Relaxed structures: amorphous Si80B20 oxynitride with 60% N

A learned potential made each cell by melting and quenching, and DFT then relaxed it at 0 K.

A cell of the glass, with its volume free (B8N36O24Si33), relaxed in r2SCAN+rVV10:
101
Lattice="10.5892 0 0 0 10.5892 0 0 0 10.5892" pbc="T T T"
B 0.682 10.124 0.04
O 1.99 10.468 0.084
Si 4.682 8.48 0.302
Si 5.425 1.682 0.368
N 10.4 3.251 0.487
N 10.433 9.085 0.505
Si 8.99 10.232 0.5
N 8.472 7.103 0.677
Si 10.108 7.42 0.899
N 6.331 5.219 0.98
N 5.935 7.653 0.988
O 5.617 0.186 1.062
N 2.454 2.284 1.362
Si 6.589 3.581 1.397
N 3.733 9.168 1.477
N 8.911 1.066 1.563
B 5.617 6.289 1.563
Si 7.488 7.947 1.749
N 5.176 2.699 1.822
Si 9.39 2.653 1.788
O 1.382 4.977 1.794
N 8.067 9.471 1.785
O 2.106 7.512 1.895
Si 1.492 3.408 2.213
O 8.034 3.503 2.181
B 2.63 8.712 2.267
Si 4.788 10.179 2.386
Si 3.704 2.379 2.629
N 10.249 6.859 2.562
Si 1.27 6.362 2.681
O 4.902 6.372 2.724
Si 8.58 10.582 2.96
N 0.041 2.829 3.116
N 3.824 0.75 3.231
N 7.423 7.088 3.257
N 5.662 9.19 3.443
O 2.235 9.453 3.362
N 2.752 3.503 3.493
B 2.563 0.169 3.722
Si 5.779 7.445 3.691
N 10.024 10.385 3.725
Si 9.039 6.628 3.882
O 1.981 6.067 4.094
N 7.413 0.325 4.207
Si 0.09 1.169 4.22
O 9.155 4.938 4.227
O 1.713 0.973 4.462
B 6.283 10.073 4.457
Si 10.049 3.669 4.656
Si 2.373 4.609 4.733
O 5.102 7.137 5.083
N 9.377 7.511 5.205
N 9.527 2.112 5.264
Si 8.131 1.13 5.64
N 0.874 4.119 5.565
O 5.658 10.052 5.69
O 6.174 4.184 5.868
N 3.558 4.926 5.912
O 6.758 1.948 6.082
B 5.827 2.901 6.316
Si 4.258 6.467 6.271
Si 9.434 6.951 6.713
O 3.39 7.753 6.877
N 8.184 10.575 6.929
N 4.475 2.647 7.003
B 3.586 3.819 6.961
O 8.216 5.795 6.993
Si 6.76 5.101 7.107
Si 6.497 10.197 7.06
Si 0.954 4.748 7.184
N 0.413 6.316 7.329
N 5.435 6.17 7.442
N 2.465 4.047 7.822
N 6.803 8.71 7.794
O 3.343 10.402 7.822
O 5.792 0.594 8.131
Si 4.305 1.189 8.125
N 9.554 8.121 8.066
Si 3.155 8.773 8.133
O 6.871 3.836 8.152
Si 8.399 9.339 8.183
Si 5.871 7.485 8.434
N 0.29 3.958 8.65
B 1.632 3.307 8.677
Si 0.394 7.368 8.69
O 1.695 8.395 8.756
O 8.951 2.187 8.924
N 1.537 2.031 9.251
Si 7.782 3.249 9.332
O 6.836 6.611 9.327
N 4.448 8.256 9.257
Si 10.432 2.163 9.65
O 8.193 9.967 9.684
N 4.114 1.551 9.833
N 8.539 4.671 9.955
Si 10.236 4.762 10.058
O 10.358 0.548 10.156
N 0.228 6.419 10.193
Si 2.535 1.431 10.477
N 6.765 2.615 10.528
Si 7.572 5.913 10.531

A cell of the glass, with its volume free (B8N36O24Si33), relaxed in r2SCAN+rVV10:
101
Lattice="10.5618 0 0 0 10.5618 0 0 0 10.5618" pbc="T T T"
O 10.057 5.984 0
Si 3.287 8.473 0.072
N 7.05 2.018 0.228
B 6.971 0.608 0.342
N 8.04 4.367 0.265
O 4.902 8.397 0.282
O 0.65 0.411 0.589
Si 8.69 9.013 0.614
O 1.67 4.86 0.677
Si 9.377 5.04 1.129
Si 7.03 3.355 1.226
N 7.517 7.932 1.361
N 6.187 10.466 1.436
Si 4.154 3.057 1.505
Si 5.995 8.748 1.46
O 2.611 8.987 1.493
N 5.51 4.17 1.587
B 5.232 0.732 1.933
O 10.367 3.955 1.876
Si 10.389 0.426 2.021
O 2.766 6.642 1.98
N 9.312 9.722 1.982
O 9.713 1.846 2.146
Si 2.196 5.153 2.187
N 4.391 1.619 2.312
O 3.107 3.876 2.44
N 9.297 6.048 2.531
B 10.352 2.894 2.735
O 7.683 3.296 2.738
Si 2.248 8.002 2.732
Si 7.986 7.085 2.786
O 5.395 8.327 2.91
Si 5.642 4.979 3.137
N 0.636 7.897 3.169
O 6.838 6.071 3.281
Si 9.966 9.056 3.403
B 6.857 2.795 3.716
N 1.311 5.266 3.655
Si 0.016 6.371 3.675
N 0.232 10.557 3.721
O 4.456 5.924 3.769
N 0.478 2.72 4.038
O 7.046 1.501 4.089
Si 4.609 7.521 4.086
N 8.661 8.108 4.072
O 3.137 8.2 4.077
N 5.822 3.644 4.205
Si 1.505 3.947 4.731
Si 0.528 1.19 4.909
O 3.053 3.477 4.939
Si 4.613 3.269 5.338
B 8.901 7.366 5.329
O 6.595 9.903 5.34
Si 6.341 0.93 5.426
N 10.138 6.556 5.362
O 2.036 0.993 5.504
O 5.277 7.719 5.543
N 4.762 1.541 5.679
Si 6.504 8.527 6.214
N 7.873 7.445 6.333
N 10.16 1.143 6.381
N 1.058 4.354 6.378
Si 3.302 1.083 6.489
O 4.912 4.357 6.489
O 7.215 1.65 6.613
Si 0.541 6.03 6.745
Si 8.659 1.392 7.238
O 1.977 6.793 7.22
N 3.447 10.112 7.324
B 10.3 0.031 7.414
N 3.108 2.335 7.689
Si 1.896 3.568 7.671
Si 8.207 6.508 7.77
N 6.246 9.183 7.819
N 8.896 10.315 7.768
Si 5.591 4.889 7.856
N 7.3 5.103 8.042
N 9.966 6.325 7.974
O 4.669 6.252 8.112
N 0.868 10.233 8.203
Si 4.937 10.183 8.204
B 2.324 9.971 8.263
Si 3.051 6.304 8.412
N 8.795 2.665 8.484
N 2.558 4.736 8.704
Si 7.796 9.346 8.695
B 10.068 2.901 8.894
N 5.661 3.532 8.914
N 8.196 7.694 9.038
Si 4.372 2.355 9.091
N 0.803 3.093 9.102
N 5.105 0.855 9.194
Si 7.41 3.652 9.276
Si 9.811 7.159 9.488
N 2.527 9.62 9.646
O 2.881 7.124 9.803
Si 0.828 9.854 9.954
Si 2.116 3.868 10.091
N 7.759 10.102 10.213
N 10.245 8.614 10.283
N 3.426 2.857 10.496

A cell of the glass, with its volume free (B8N36O24Si33), relaxed in r2SCAN+rVV10:
101
Lattice="10.7665 0 0 0 10.7665 0 0 0 10.7665" pbc="T T T"
N 0.412 8.407 0.055
N 8.889 2.954 0.211
O 1.03 3.321 0.202
Si 2.086 8.029 0.368
N 8.661 9.462 0.631
N 4.698 2.78 0.654
Si 5.589 4.258 0.962
O 10.151 5.103 1.096
N 1.912 6.462 1.109
Si 1.633 10.66 1.09
Si 4.055 1.257 1.197
Si 10.122 8.986 1.295
O 6.995 1.489 1.409
N 2.773 9.291 1.359
Si 7.885 2.843 1.563
N 4.707 5.612 1.557
N 2.386 1.344 1.679
Si 1.593 2.866 1.651
Si 0.289 6.256 1.743
N 6.956 4.198 2.004
Si 3.062 5.513 1.999
O 2.661 3.968 2.144
N 0.224 10.346 2.057
N 4.911 0.076 2.157
N 10.226 7.61 2.379
O 0.303 2.971 2.622
Si 4.016 9.426 2.553
O 5.026 8.161 2.664
Si 6.297 0.851 2.772
O 8.677 2.511 2.945
B 7.483 5.086 3.014
Si 5.058 6.57 2.988
O 0.665 5.404 3.22
O 8.838 4.909 3.389
Si 10.252 4.075 3.513
B 8.665 1.323 3.627
O 5.655 2.092 3.615
N 6.67 6.184 3.608
N 3.286 6.292 3.555
N 7.634 0.338 3.725
Si 0.068 10.652 3.78
O 3.287 9.655 3.98
Si 10.076 7.819 4.087
N 9.875 1.149 4.352
Si 1.798 6.133 4.435
N 9.78 9.442 4.386
O 1.459 0.225 4.527
B 2.803 0.043 4.56
O 7.246 8.707 4.739
Si 7.336 7.099 4.979
N 0.613 7.187 5.035
Si 8.216 9.995 4.965
Si 4.896 2.207 5.053
N 9.031 6.911 5.147
N 10.569 3.651 5.155
N 3.677 0.954 5.266
N 4.568 3.781 5.296
N 1.955 4.883 5.566
Si 9.828 2.181 5.664
O 8.235 2.554 5.86
B 10.246 6.675 5.899
B 0.866 4.059 6.01
O 5.197 9.511 6.131
Si 3.521 4.598 6.151
O 6.339 6.752 6.192
N 5.813 1.458 6.372
Si 4.623 0.259 6.516
N 8.27 10.736 6.612
O 2.951 8.004 6.839
Si 7.409 1.548 6.862
N 10.442 1.492 7.117
O 10.333 6.117 7.113
Si 4.327 8.801 7.303
N 0.81 3.758 7.45
N 3.931 5.566 7.411
Si 5.537 6.203 7.487
Si 9.686 10.704 7.7
B 0.101 2.601 7.917
O 6.462 4.916 7.871
N 3.819 10.376 7.899
N 10.672 9.42 8.002
Si 0.472 5.32 8.186
Si 3.107 7.002 8.17
N 7.506 2.422 8.447
N 4.918 7.574 8.353
O 1.749 6.191 8.631
Si 6.312 3.64 8.837
O 4.898 2.782 8.889
O 10.291 2.644 9.173
N 8.935 0.356 9.335
Si 0.823 9.267 9.347
Si 8.763 2.044 9.533
O 10.3 5.086 9.458
N 2.589 8.478 9.469
Si 3.153 10.418 9.45
B 4.595 2.15 10.066
N 1.542 10.729 10.083
N 4.126 0.786 10.299
O 6.361 4.379 10.289
B 8.743 10.242 10.365
Si 10.31 3.955 10.632

A cell of the glass, with its volume free (B9N37O24Si33), relaxed in r2SCAN+rVV10:
103
Lattice="10.7033 0 0 0 10.7033 0 0 0 10.7033" pbc="T T T"
B 8.433 1.252 0.014
Si 0.681 7.803 0.111
Si 5.681 0.822 0.283
O 2.701 4.299 0.309
B 0.345 0.829 0.444
B 6.678 4.881 0.399
N 5.166 8.358 0.392
O 4.108 0.389 0.475
N 0.987 2.162 0.727
O 7.916 5.13 0.918
N 7.39 0.806 0.984
Si 2.496 5.784 0.957
N 1.19 10.446 1.05
O 5.567 4.875 1.18
B 4.17 8.138 1.3
Si 2.925 0.001 1.521
O 3.561 6.83 1.531
N 9.178 9.398 1.7
N 0.602 7.815 1.757
B 1.514 2.117 2.149
O 9.294 3.156 2.106
O 1.34 5.43 2.105
Si 0.184 9.464 2.106
Si 8.411 4.495 2.301
N 3.498 9.254 2.251
Si 8.105 10.669 2.28
N 2.817 1.524 2.391
O 5.225 1.475 2.68
B 4.019 2.198 2.688
Si 5.472 4.473 2.743
Si 0.196 6.427 2.712
O 4.154 3.535 2.943
N 9.365 5.656 3.058
N 7.04 3.9 3.175
N 9.322 0.755 3.256
O 0.772 2.439 3.258
Si 9.854 2.342 3.397
N 6.864 10.241 3.417
O 5.146 5.728 3.667
N 0.48 9.889 3.758
Si 3.801 9.195 3.933
Si 5.746 0.709 4.039
O 5.145 8.301 4.089
B 9.87 10.388 4.082
N 10.7 7.224 4.183
N 7.425 7.391 4.282
Si 9.048 6.692 4.425
Si 5.749 6.891 4.566
Si 7.403 9.104 4.589
Si 7.426 3.277 4.712
Si 0.868 8.529 4.744
N 4.315 10.686 4.742
N 9.17 2.943 4.893
N 2.587 8.42 4.862
N 9.071 9.599 4.981
N 6.446 1.913 5.136
O 7.172 4.538 5.731
N 9.137 6.406 6.1
N 5.071 6.616 6.134
N 6.962 9.48 6.202
Si 3.93 0.345 6.412
N 0.684 8.442 6.468
O 3.05 1.72 6.564
Si 9.567 2.591 6.58
Si 2.401 8.433 6.575
Si 8.591 9.994 6.588
Si 6.72 1.442 6.799
N 8.52 1.037 6.933
Si 8.117 5.262 6.861
O 3.048 4.368 7.039
N 0.551 3.079 7.074
Si 10.066 7.501 7.081
O 3.093 9.806 7.095
N 5.444 0.348 7.215
Si 3.916 5.765 7.195
B 5.987 9.696 7.25
Si 2.276 2.895 7.367
N 8.999 3.961 7.547
N 2.733 7.023 7.516
Si 5.857 7.106 7.599
O 9.122 8.787 7.562
O 6.459 2.688 7.817
N 0.093 6.148 8.03
N 7.216 6.145 7.969
Si 10.546 4.381 8.106
N 5.763 8.659 8.22
N 4.907 5.914 8.56
Si 1.58 6.59 8.635
B 6.232 5.415 8.785
O 2.413 2.631 8.981
Si 6.716 2.885 9.411
O 0.439 4.146 9.605
N 6.671 4.502 9.735
O 6.047 10.627 9.708
O 8.148 2.218 9.808
N 10.414 8.579 9.832
Si 6.109 9.014 9.925
O 7.756 8.886 10.135
Si 1.647 3.25 10.296
N 1.8 6.669 10.278
O 5.573 2.327 10.418
N 9.717 0.517 10.616
Si 9.192 9.446 10.626

A cell of the glass, with its volume free (B8N36O24Si33), relaxed in r2SCAN+rVV10:
101
Lattice="10.2918 0 0 0 10.2918 0 0 0 10.2918" pbc="T T T"
Si 5.83 7.678 0.038
N 6.445 4.456 0.14
Si 3.53 1.104 0.278
N 4.743 2.251 0.347
O 10.03 7.419 0.257
B 7.814 2.112 0.375
Si 4.757 3.989 0.37
O 4.86 6.577 0.657
O 6.942 1.181 1.123
N 2.161 1.786 1.077
N 5.97 8.991 1.117
Si 7.413 9.826 1.136
N 8.449 3.106 1.185
N 2.085 7.02 1.242
N 3.403 4.622 1.271
N 0.499 3.912 1.423
Si 2.235 3.463 1.729
Si 7.178 4.18 1.678
O 1.536 9.426 1.701
B 9.783 2.953 1.829
Si 3.673 6.338 1.774
N 4.046 0.281 1.868
Si 5.377 1.732 1.916
Si 2.284 0.48 2.208
B 1.699 8.109 2.169
N 5.778 3.415 2.334
O 3.802 7.907 2.526
O 7.744 5.348 2.665
Si 4.929 9.054 2.651
N 8.108 9.771 2.71
N 9.96 1.925 2.813
N 3.11 3.216 3.286
N 4.602 5.742 3.332
B 7.692 8.477 3.418
O 5.688 1.191 3.457
Si 4.641 4.045 3.488
N 6.305 8.122 3.486
Si 8.976 0.706 3.598
N 1.272 7.885 3.559
O 1.917 0.837 3.723
N 8.76 7.611 3.903
Si 8.288 5.965 4.096
B 9.972 2.507 4.194
O 1.694 5.551 4.213
Si 5.66 6.722 4.248
Si 2.328 2.255 4.425
B 1.952 6.896 4.373
Si 10.207 8.414 4.444
N 4.36 9.527 4.394
O 9.448 5.02 4.639
N 8.711 2.035 4.739
N 9.862 10.07 4.702
Si 4.783 0.797 4.777
N 0.869 3.095 4.843
O 5.318 3.653 4.954
Si 0.647 4.79 5.201
N 6.964 5.99 5.17
O 3.521 1.698 5.386
N 2.783 7.283 5.446
Si 3.905 8.549 5.661
O 5.872 1.142 5.922
N 5.024 7.011 5.954
Si 5.831 2.746 6.203
B 3.66 6.407 6.181
N 0.2 8.337 6.166
Si 8.515 2.008 6.422
B 6.299 6.192 6.428
Si 10.029 9.985 6.457
O 7.322 3.023 6.762
N 0.739 5.582 6.758
O 9.827 2.683 7.048
N 8.532 0.376 7.127
N 3.435 5.377 7.084
N 3.643 9.379 7.095
O 4.906 3.1 7.449
Si 0.377 7.202 7.389
N 0.992 0.434 7.555
O 1.98 3.221 7.637
N 6.313 5.513 7.739
Si 1.916 4.863 7.815
Si 4.784 4.654 7.865
Si 0.762 2.165 7.956
O 9.19 7.396 8.124
Si 2.21 9.563 8.145
O 6.092 0.198 8.423
Si 4.703 9.643 8.432
Si 7.716 0.316 8.645
N 1.53 7.949 8.559
O 5.135 8.168 8.935
N 3.33 0.017 9.296
O 4.111 4.541 9.279
Si 7.323 5.361 9.261
O 7.962 1.791 9.377
O 0.298 2.687 9.429
O 8.893 4.816 9.377
N 1.247 5.339 9.36
Si 8.752 7.84 9.64
N 7.341 6.956 9.931
N 8.267 9.519 9.906
Si 0.046 4.22 10.002
Si 1.271 6.959 10.054

A cell of the glass, with its volume free (B8N36O24Si33), relaxed in r2SCAN+rVV10:
101
Lattice="10.5947 0 0 0 10.5947 0 0 0 10.5947" pbc="T T T"
Si 1.195 0.704 0.151
Si 4.596 3.23 0.615
Si 9.174 2.512 0.829
N 4.514 9.14 0.845
O 8.682 4.106 0.885
Si 2.586 4.715 0.923
N 0.23 1.93 0.99
B 1.146 6.384 1.088
N 0.636 7.751 1.07
Si 5.971 9.978 1.147
N 6.157 3.228 1.235
Si 7.146 4.713 1.216
N 3.123 3.128 1.555
O 1.485 0.102 1.68
O 5.73 0.736 2.027
O 8.725 7.084 2.043
B 0.602 1.063 2.133
N 8.394 1.817 2.21
N 1.862 5.749 2.2
N 6.491 8.766 2.196
Si 6.691 1.998 2.285
Si 10.099 7.973 2.294
Si 4.895 8.227 2.51
N 9.152 9.373 2.667
N 6.773 5.238 2.785
Si 7.861 8.19 2.946
Si 3.16 2.87 3.266
O 3.886 9.214 3.332
O 0.143 0.965 3.399
N 5.101 6.891 3.638
O 3.51 1.361 3.778
O 1.658 3.138 3.82
O 4.352 3.839 3.81
Si 1.543 6.377 3.808
N 0.243 7.521 3.758
N 6.739 2.577 3.918
Si 6.008 4.099 3.891
Si 9.653 10.442 3.868
Si 8.443 2.265 3.953
B 6.53 6.242 3.966
B 2.956 8.713 4.184
O 9.603 3.379 4.299
N 2.823 7.294 4.419
N 7.444 7.466 4.438
B 4.137 6.72 4.682
N 8.569 0.793 4.829
Si 0.533 3.661 4.877
B 10.569 8.15 5.035
N 2.287 9.677 4.998
Si 3.099 0.579 5.122
N 6.43 5.111 5.134
N 1.067 5.276 5.062
N 10.035 9.477 5.221
O 2.086 1.482 5.969
O 4.314 6.195 5.965
Si 6.977 8.002 6.003
O 5.503 8.732 6.111
O 4.324 0.33 6.174
N 0.648 7.659 6.23
Si 8.864 10.354 6.182
Si 1.67 8.982 6.436
N 0.465 3.183 6.543
Si 5.744 5.589 6.598
Si 0.997 6.034 6.608
O 7.861 9.187 6.655
O 6.812 6.759 7.031
Si 4.573 9.596 7.076
O 3.176 8.577 7.187
Si 1.717 2.298 7.295
B 10.049 3.918 7.357
O 1.044 10.043 7.447
N 9.153 0.6 7.669
O 8.844 3.354 7.695
N 10.422 5.245 7.715
N 5.465 4.561 8.023
N 2.087 6.19 7.957
N 6.542 1.785 8.119
N 3.278 2.482 8.124
Si 5.082 2.935 8.242
Si 8.285 1.973 8.336
Si 0.04 0.242 8.416
Si 3.19 7.353 8.515
O 0.837 1.692 8.594
N 4.755 10.087 8.714
Si 0.71 5.954 9.007
N 4.721 7.054 8.952
O 10.585 7.424 9.193
Si 5.86 0.685 9.263
B 3.417 1.668 9.319
Si 5.222 5.616 9.545
N 2.437 8.448 9.661
N 4.778 2.071 9.847
O 8.675 1.991 9.931
N 2.762 0.626 10.046
N 0.176 10.121 9.962
Si 0.77 8.506 10.117
Si 3.608 9.625 10.085
O 6.75 10.572 10.416
O 6.595 5.527 10.481
N 4.073 4.743 10.568
N 1.26 5.439 10.562
